Relaxed structures from a DFT study of interstitial Co at the Lomer edge dislocation in Ge (Fd-3m)

They can include metastable forms and reference structures, such as a clean host or a free molecule. Learned potentials proposed many of the starting structures, and made any amorphous part.

The defect in the perfect supercell (CoGe576, charge -1), relaxed in r2SCAN:
577
Lattice="20.8635 -19.6703 0 20.8635 19.6703 0 0 0 16.0607" pbc="T T T"
Ge 20.865 -17.209 0
Ge 23.182 -16.39 0
Ge 16.225 -13.936 0
Ge 23.18 -13.932 0
Ge 18.542 -13.115 0
Ge 25.496 -13.113 0
Ge 11.591 -10.656 0
Ge 18.543 -10.656 0
Ge 25.497 -10.655 -0.001
Ge 13.908 -9.835 0
Ge 20.86 -9.836 0
Ge 13.909 -7.377 0
Ge 20.86 -7.378 0.001
Ge 27.797 -7.38 0.007
Ge 9.274 -6.556 0
Ge 16.226 -6.556 0
Ge 23.177 -6.558 0.001
Ge 30.108 -6.56 0.005
Ge 9.275 -4.097 0
Ge 16.228 -4.097 0
Ge 23.181 -4.099 0
Ge 30.138 -4.102 0
Ge 37.113 -4.093 0.006
Ge 4.638 -3.279 0.001
Ge 11.592 -3.276 0
Ge 18.546 -3.278 0
Ge 25.5 -3.28 0
Ge 4.636 -0.822 0
Ge 11.592 -0.817 0
Ge 18.545 -0.82 0
Ge 25.5 -0.821 0
Ge 32.451 -0.827 -0.001
Ge 39.416 -0.814 0
Ge 0.004 0.005 0
Ge 6.952 -0.003 0.001
Ge 13.91 0.005 0
Ge 20.863 0.002 0
Ge 27.818 -0.002 0
Ge 34.77 -0.006 -0.001
Ge 6.949 2.453 0
Ge 13.911 2.464 -0.001
Ge 20.862 2.46 0
Ge 27.817 2.457 0
Ge 34.771 2.453 -0.001
Ge 9.264 3.271 0.001
Ge 23.181 3.279 0
Ge 30.136 3.278 0
Ge 37.088 3.276 0
Ge 9.256 5.726 0
Ge 23.181 5.738 0
Ge 30.135 5.736 0
Ge 11.569 6.543 0.005
Ge 18.54 6.561 -0.001
Ge 25.499 6.557 0
Ge 32.453 6.555 0
Ge 11.568 8.996 0.023
Ge 25.504 9.016 0.001
Ge 13.876 9.805 0.038
Ge 20.881 9.838 0.005
Ge 27.821 9.836 0.001
Ge 27.821 12.294 0
Ge 16.25 13.126 0.01
Ge 23.186 13.114 0
Ge 23.186 15.572 0
Ge 18.56 16.401 0
Ge 19.702 -16.393 2.008
Ge 19.701 -13.935 2.008
Ge 26.653 -13.935 2.009
Ge 15.066 -13.115 2.007
Ge 22.019 -13.114 2.008
Ge 15.066 -10.656 2.007
Ge 22.019 -10.656 2.008
Ge 28.956 -10.657 2.014
Ge 10.433 -9.835 2.007
Ge 17.383 -9.835 2.007
Ge 24.336 -9.836 2.008
Ge 31.27 -9.843 2.016
Ge 10.434 -7.377 2.007
Ge 17.384 -7.377 2.008
Ge 24.331 -7.377 2.012
Ge 31.284 -7.386 1.999
Ge 12.751 -6.556 2.007
Ge 19.701 -6.557 2.008
Ge 26.646 -6.559 2.013
Ge 33.608 -6.582 1.971
Ge 5.799 -4.098 2.008
Ge 12.751 -4.097 2.007
Ge 19.704 -4.099 2.008
Ge 26.659 -4.1 2.008
Ge 33.612 -4.118 2.003
Ge 8.116 -3.277 2.008
Ge 15.069 -3.276 2.007
Ge 22.022 -3.278 2.008
Ge 28.979 -3.28 2.007
Ge 35.929 -3.285 2.004
Ge 1.161 -0.819 2.008
Ge 8.115 -0.819 2.008
Ge 15.069 -0.817 2.007
Ge 22.022 -0.819 2.008
Ge 28.977 -0.822 2.008
Ge 35.93 -0.826 2.007
Ge 3.478 0 2.008
Ge 10.433 0.002 2.008
Ge 17.387 0.003 2.007
Ge 24.34 0 2.008
Ge 31.296 -0.002 2.007
Ge 38.248 -0.003 2.007
Ge 3.476 2.458 2.008
Ge 10.433 2.46 2.007
Ge 17.384 2.462 2.006
Ge 24.34 2.459 2.007
Ge 31.293 2.456 2.008
Ge 38.248 2.455 2.008
Ge 5.793 3.277 2.008
Ge 12.751 3.282 2.008
Ge 19.703 3.281 2.008
Ge 26.659 3.278 2.008
Ge 33.612 3.275 2.007
Ge 12.75 5.74 2.006
Ge 19.701 5.74 2.006
Ge 26.659 5.736 2.008
Ge 33.612 5.734 2.007
Ge 8.105 6.555 2.009
Ge 15.071 6.563 2.002
Ge 22.021 6.559 2.008
Ge 28.977 6.557 2.008
Ge 15.089 9.025 2
Ge 22.033 9.017 2.012
Ge 28.979 9.015 2.008
Ge 17.405 9.848 1.997
Ge 24.349 9.836 2.012
Ge 17.407 12.306 2.011
Ge 24.345 12.294 2.009
Ge 19.722 13.115 2.013
Ge 26.662 13.114 2.008
Ge 19.712 15.574 2.009
Ge 22.028 16.393 2.009
Ge 20.861 -17.214 4.016
Ge 23.179 -16.393 4.016
Ge 16.224 -13.936 4.015
Ge 23.177 -13.934 4.016
Ge 18.541 -13.114 4.015
Ge 25.494 -13.114 4.016
Ge 11.592 -10.656 4.015
Ge 18.541 -10.656 4.015
Ge 25.489 -10.655 4.019
Ge 13.908 -9.835 4.015
Ge 20.857 -9.836 4.015
Ge 27.805 -9.837 4.021
Ge 13.908 -7.377 4.015
Ge 20.857 -7.377 4.017
Ge 27.816 -7.377 4.016
Ge 9.277 -6.556 4.015
Ge 16.225 -6.556 4.015
Ge 23.174 -6.557 4.018
Ge 30.138 -6.561 4.014
Ge 9.276 -4.098 4.015
Ge 16.227 -4.098 4.015
Ge 23.181 -4.098 4.016
Ge 30.139 -4.101 4.014
Ge 37.089 -4.102 4.013
Ge 4.64 -3.278 4.016
Ge 11.593 -3.277 4.016
Ge 18.546 -3.278 4.015
Ge 25.5 -3.279 4.016
Ge 32.46 -3.283 4.011
Ge 4.638 -0.819 4.016
Ge 11.593 -0.819 4.015
Ge 18.545 -0.82 4.015
Ge 25.499 -0.82 4.016
Ge 32.453 -0.825 4.014
Ge 39.407 -0.823 4.015
Ge -0.002 -0.002 4.015
Ge 6.956 0.001 4.016
Ge 13.911 0.002 4.016
Ge 20.863 0.002 4.015
Ge 27.818 -0.001 4.016
Ge 34.771 -0.003 4.014
Ge 6.955 2.46 4.015
Ge 13.91 2.46 4.015
Ge 20.862 2.46 4.015
Ge 27.818 2.457 4.016
Ge 34.77 2.455 4.015
Ge 9.273 3.281 4.015
Ge 16.229 3.28 4.016
Ge 23.181 3.279 4.015
Ge 30.135 3.278 4.015
Ge 37.088 3.276 4.015
Ge 9.272 5.74 4.015
Ge 16.223 5.738 4.013
Ge 23.181 5.738 4.015
Ge 30.135 5.736 4.015
Ge 11.591 6.56 4.014
Ge 18.542 6.559 4.014
Ge 25.5 6.557 4.015
Ge 32.453 6.555 4.015
Ge 11.591 9.019 4.013
Ge 18.544 9.019 4.014
Ge 25.506 9.015 4.017
Ge 13.914 9.839 4.006
Ge 20.865 9.836 4.016
Ge 27.823 9.836 4.017
Ge 13.899 12.296 4
Ge 20.874 12.295 4.02
Ge 27.824 12.294 4.015
Ge 16.223 13.109 4.011
Ge 23.19 13.113 4.019
Ge 23.186 15.572 4.016
Ge 18.545 16.389 4.014
Ge 19.701 -16.394 6.023
Ge 19.7 -13.935 6.023
Ge 26.657 -13.932 6.023
Ge 15.066 -13.115 6.023
Ge 22.017 -13.115 6.023
Ge 15.066 -10.656 6.023
Ge 22.012 -10.656 6.023
Ge 28.976 -10.653 6.023
Ge 10.435 -9.836 6.023
Ge 17.383 -9.835 6.023
Ge 24.327 -9.835 6.023
Ge 10.434 -7.377 6.023
Ge 17.382 -7.377 6.023
Ge 24.336 -7.377 6.023
Ge 31.3 -7.375 6.023
Ge 12.751 -6.556 6.023
Ge 19.698 -6.557 6.023
Ge 26.656 -6.558 6.023
Ge 33.622 -6.558 6.024
Ge 5.8 -4.098 6.023
Ge 12.752 -4.098 6.023
Ge 19.703 -4.098 6.023
Ge 26.66 -4.099 6.023
Ge 33.611 -4.101 6.023
Ge 8.117 -3.277 6.023
Ge 15.069 -3.277 6.023
Ge 22.021 -3.277 6.023
Ge 28.98 -3.282 6.023
Ge 35.931 -3.283 6.023
Ge 1.159 -0.821 6.023
Ge 8.116 -0.818 6.023
Ge 15.069 -0.819 6.023
Ge 22.021 -0.819 6.023
Ge 28.978 -0.823 6.023
Ge 35.93 -0.824 6.023
Ge 3.477 0 6.023
Ge 10.434 0.002 6.023
Ge 17.388 0 6.023
Ge 24.34 0.001 6.023
Ge 31.296 -0.002 6.023
Ge 38.247 -0.003 6.023
Ge 3.477 2.458 6.023
Ge 10.433 2.461 6.023
Ge 17.386 2.458 6.023
Ge 24.34 2.459 6.023
Ge 31.294 2.457 6.022
Ge 38.247 2.455 6.023
Ge 5.795 3.28 6.023
Ge 12.751 3.282 6.023
Ge 19.703 3.281 6.023
Ge 26.658 3.278 6.023
Ge 33.612 3.276 6.023
Ge 12.749 5.74 6.023
Ge 19.701 5.74 6.023
Ge 26.659 5.736 6.023
Ge 33.612 5.735 6.023
Ge 8.113 6.559 6.023
Ge 15.069 6.559 6.023
Ge 22.021 6.558 6.023
Ge 28.977 6.557 6.023
Ge 15.06 9.017 6.022
Ge 22.025 9.016 6.023
Ge 28.982 9.015 6.023
Ge 10.435 9.835 6.023
Ge 17.381 9.835 6.023
Ge 24.344 9.835 6.023
Ge 17.381 12.294 6.023
Ge 24.353 12.294 6.023
Ge 19.703 13.111 6.023
Ge 26.668 13.114 6.023
Ge 19.704 15.57 6.023
Ge 22.023 16.39 6.023
Ge 20.861 -17.214 8.03
Ge 23.179 -16.393 8.03
Ge 16.224 -13.936 8.03
Ge 23.177 -13.934 8.029
Ge 18.541 -13.114 8.03
Ge 25.494 -13.114 8.029
Ge 11.592 -10.656 8.031
Ge 18.541 -10.656 8.031
Ge 25.489 -10.655 8.026
Ge 13.909 -9.835 8.031
Ge 20.857 -9.836 8.031
Ge 27.805 -9.836 8.025
Ge 13.909 -7.377 8.031
Ge 20.857 -7.377 8.029
Ge 27.816 -7.377 8.03
Ge 9.276 -6.556 8.031
Ge 16.225 -6.556 8.031
Ge 23.174 -6.557 8.028
Ge 30.138 -6.56 8.033
Ge 9.276 -4.098 8.03
Ge 16.228 -4.097 8.031
Ge 23.181 -4.098 8.03
Ge 30.139 -4.101 8.031
Ge 37.089 -4.102 8.032
Ge 4.64 -3.278 8.029
Ge 11.593 -3.277 8.03
Ge 18.546 -3.278 8.031
Ge 25.5 -3.279 8.03
Ge 32.46 -3.283 8.035
Ge 4.638 -0.819 8.03
Ge 11.593 -0.819 8.03
Ge 18.545 -0.82 8.031
Ge 25.499 -0.82 8.03
Ge 32.453 -0.824 8.031
Ge 39.407 -0.823 8.03
Ge -0.002 -0.002 8.03
Ge 6.956 0.001 8.03
Ge 13.91 0.002 8.03
Ge 20.863 0.002 8.03
Ge 27.818 -0.001 8.03
Ge 34.771 -0.003 8.031
Ge 6.955 2.46 8.03
Ge 13.91 2.46 8.031
Ge 20.862 2.46 8.031
Ge 27.818 2.457 8.03
Ge 34.77 2.455 8.03
Ge 9.273 3.281 8.031
Ge 16.228 3.28 8.03
Ge 23.181 3.279 8.03
Ge 30.136 3.278 8.03
Ge 37.088 3.276 8.03
Ge 9.272 5.74 8.032
Ge 16.223 5.738 8.033
Ge 23.18 5.737 8.031
Ge 30.135 5.736 8.03
Ge 11.591 6.56 8.032
Ge 18.542 6.559 8.031
Ge 25.499 6.557 8.03
Ge 32.453 6.556 8.031
Ge 11.591 9.019 8.034
Ge 18.544 9.019 8.031
Ge 25.506 9.015 8.028
Ge 13.913 9.839 8.038
Ge 20.865 9.836 8.029
Ge 27.823 9.835 8.029
Ge 13.899 12.296 8.048
Ge 20.874 12.295 8.025
Ge 27.823 12.294 8.031
Ge 16.223 13.109 8.034
Ge 23.19 13.113 8.026
Ge 23.186 15.572 8.029
Ge 18.545 16.389 8.031
Ge 19.702 -16.393 10.038
Ge 19.701 -13.935 10.037
Ge 26.653 -13.935 10.037
Ge 15.066 -13.115 10.038
Ge 22.019 -13.114 10.038
Ge 15.067 -10.656 10.039
Ge 22.019 -10.656 10.037
Ge 28.956 -10.657 10.032
Ge 10.433 -9.835 10.038
Ge 17.383 -9.835 10.039
Ge 24.336 -9.836 10.038
Ge 31.27 -9.843 10.03
Ge 10.434 -7.377 10.039
Ge 17.384 -7.377 10.038
Ge 24.331 -7.377 10.034
Ge 31.285 -7.385 10.047
Ge 12.751 -6.556 10.039
Ge 19.701 -6.557 10.038
Ge 26.647 -6.558 10.033
Ge 5.799 -4.098 10.037
Ge 12.752 -4.097 10.038
Ge 19.704 -4.099 10.038
Ge 26.659 -4.1 10.037
Ge 33.612 -4.118 10.042
Ge 8.116 -3.277 10.037
Ge 15.069 -3.276 10.038
Ge 22.022 -3.278 10.038
Ge 28.979 -3.28 10.038
Ge 35.929 -3.285 10.041
Ge 1.161 -0.819 10.037
Ge 8.115 -0.819 10.038
Ge 15.069 -0.817 10.039
Ge 22.022 -0.819 10.038
Ge 28.977 -0.822 10.037
Ge 35.929 -0.826 10.038
Ge 3.478 0 10.037
Ge 10.433 0.002 10.038
Ge 17.387 0.003 10.039
Ge 24.34 0 10.038
Ge 31.295 -0.002 10.038
Ge 38.248 -0.003 10.039
Ge 3.476 2.458 10.037
Ge 10.433 2.46 10.039
Ge 17.384 2.462 10.041
Ge 24.34 2.459 10.038
Ge 31.294 2.457 10.037
Ge 38.248 2.455 10.037
Ge 5.792 3.278 10.038
Ge 12.752 3.282 10.038
Ge 19.703 3.281 10.038
Ge 26.659 3.278 10.038
Ge 33.612 3.276 10.039
Ge 12.75 5.74 10.041
Ge 19.701 5.74 10.04
Ge 26.659 5.736 10.038
Ge 33.612 5.734 10.038
Ge 8.105 6.555 10.037
Ge 15.071 6.563 10.044
Ge 22.021 6.559 10.038
Ge 28.977 6.557 10.038
Ge 15.089 9.025 10.042
Ge 22.033 9.017 10.033
Ge 28.979 9.015 10.038
Ge 17.405 9.848 10.048
Ge 24.349 9.836 10.034
Ge 17.407 12.306 10.035
Ge 24.345 12.294 10.037
Ge 19.722 13.115 10.033
Ge 26.662 13.114 10.037
Ge 19.712 15.574 10.037
Ge 22.028 16.393 10.037
Ge 33.608 -6.581 10.076
Ge 20.865 -17.209 12.045
Ge 23.182 -16.39 12.046
Ge 16.225 -13.936 12.046
Ge 23.18 -13.932 12.045
Ge 18.542 -13.115 12.046
Ge 25.496 -13.113 12.046
Ge 11.591 -10.656 12.046
Ge 18.543 -10.656 12.046
Ge 25.497 -10.655 12.046
Ge 13.908 -9.835 12.046
Ge 20.86 -9.836 12.046
Ge 13.909 -7.377 12.046
Ge 20.86 -7.377 12.045
Ge 27.798 -7.38 12.04
Ge 9.275 -6.556 12.046
Ge 16.226 -6.556 12.046
Ge 23.177 -6.557 12.044
Ge 30.109 -6.56 12.041
Ge 9.275 -4.097 12.046
Ge 16.228 -4.097 12.046
Ge 23.181 -4.099 12.045
Ge 30.138 -4.102 12.045
Ge 37.113 -4.092 12.039
Ge 4.638 -3.279 12.045
Ge 11.592 -3.276 12.046
Ge 18.546 -3.278 12.046
Ge 25.5 -3.28 12.046
Ge 32.461 -3.287 12.047
Ge 4.636 -0.822 12.045
Ge 11.592 -0.817 12.046
Ge 18.545 -0.819 12.046
Ge 25.5 -0.821 12.045
Ge 32.451 -0.826 12.046
Ge 39.416 -0.814 12.045
Ge 0.004 0.005 12.045
Ge 6.952 -0.004 12.045
Ge 13.91 0.005 12.046
Ge 20.863 0.002 12.046
Ge 27.818 -0.002 12.046
Ge 34.77 -0.005 12.046
Ge 6.949 2.453 12.045
Ge 13.911 2.464 12.047
Ge 20.862 2.461 12.046
Ge 27.817 2.457 12.046
Ge 34.771 2.453 12.046
Ge 9.264 3.271 12.046
Ge 16.229 3.288 12.049
Ge 23.181 3.28 12.046
Ge 30.135 3.278 12.045
Ge 37.089 3.276 12.046
Ge 9.256 5.726 12.046
Ge 23.181 5.738 12.046
Ge 30.135 5.736 12.045
Ge 11.568 6.543 12.042
Ge 18.539 6.561 12.047
Ge 25.499 6.557 12.045
Ge 32.453 6.555 12.046
Ge 11.569 8.996 12.023
Ge 18.57 9.019 12.049
Ge 25.504 9.016 12.044
Ge 13.877 9.805 12.004
Ge 20.881 9.838 12.04
Ge 27.821 9.836 12.045
Ge 20.87 12.297 12.048
Ge 27.821 12.294 12.045
Ge 16.25 13.127 12.035
Ge 23.186 13.114 12.046
Ge 23.186 15.572 12.045
Ge 18.56 16.402 12.045
Ge 27.814 -9.839 12.051
Ge 16.215 5.75 12.061
Ge 13.954 12.301 12.053
Ge 15.106 9.045 14.048
Ge 19.703 -16.392 14.053
Ge 19.702 -13.934 14.053
Ge 26.656 -13.933 14.053
Ge 15.066 -13.115 14.053
Ge 22.02 -13.114 14.053
Ge 15.067 -10.656 14.053
Ge 22.019 -10.656 14.053
Ge 28.999 -10.646 14.053
Ge 10.432 -9.835 14.053
Ge 17.384 -9.835 14.053
Ge 24.336 -9.836 14.053
Ge 10.433 -7.377 14.053
Ge 17.385 -7.377 14.053
Ge 24.334 -7.377 14.053
Ge 31.259 -7.362 14.055
Ge 12.75 -6.556 14.053
Ge 19.702 -6.557 14.053
Ge 26.649 -6.559 14.053
Ge 33.561 -6.535 14.058
Ge 5.798 -4.098 14.053
Ge 12.751 -4.097 14.053
Ge 19.704 -4.098 14.053
Ge 26.659 -4.101 14.053
Ge 33.638 -4.101 14.052
Ge 8.115 -3.278 14.053
Ge 15.069 -3.276 14.053
Ge 22.022 -3.278 14.053
Ge 28.978 -3.282 14.053
Ge 35.957 -3.286 14.053
Ge 1.161 -0.819 14.053
Ge 8.114 -0.82 14.053
Ge 15.069 -0.818 14.054
Ge 22.022 -0.819 14.053
Ge 28.977 -0.823 14.053
Ge 35.933 -0.826 14.053
Ge 3.478 0 14.053
Ge 10.432 0.002 14.053
Ge 17.387 0.001 14.054
Ge 24.341 0 14.053
Ge 31.295 -0.001 14.053
Ge 38.251 -0.001 14.053
Ge 3.477 2.459 14.053
Ge 10.431 2.46 14.053
Ge 17.386 2.459 14.054
Ge 24.34 2.459 14.053
Ge 31.294 2.457 14.053
Ge 38.249 2.456 14.053
Ge 5.793 3.278 14.053
Ge 12.748 3.286 14.053
Ge 19.703 3.282 14.053
Ge 26.658 3.278 14.053
Ge 33.612 3.276 14.053
Ge 12.733 5.745 14.054
Ge 19.702 5.741 14.053
Ge 26.658 5.737 14.053
Ge 33.612 5.734 14.053
Ge 8.107 6.562 14.053
Ge 15.04 6.598 14.055
Ge 22.021 6.559 14.053
Ge 28.976 6.557 14.053
Ge 22.031 9.018 14.053
Ge 28.978 9.015 14.053
Ge 10.47 9.849 14.053
Ge 17.415 9.834 14.053
Ge 24.347 9.836 14.053
Co 13.651 10.971 14.05
Ge 17.381 12.292 14.053
Ge 24.346 12.294 14.053
Ge 19.7 13.111 14.053
Ge 26.662 13.114 14.053
Ge 19.712 15.571 14.053
Ge 22.027 16.392 14.053
Ge 16.216 5.749 16.047
Ge 27.814 -9.839 16.055
Ge 32.462 -3.287 16.057
Ge 16.229 3.288 16.058
Ge 18.569 9.019 16.057
Ge 13.954 12.3 16.054
Ge 20.87 12.297 16.059
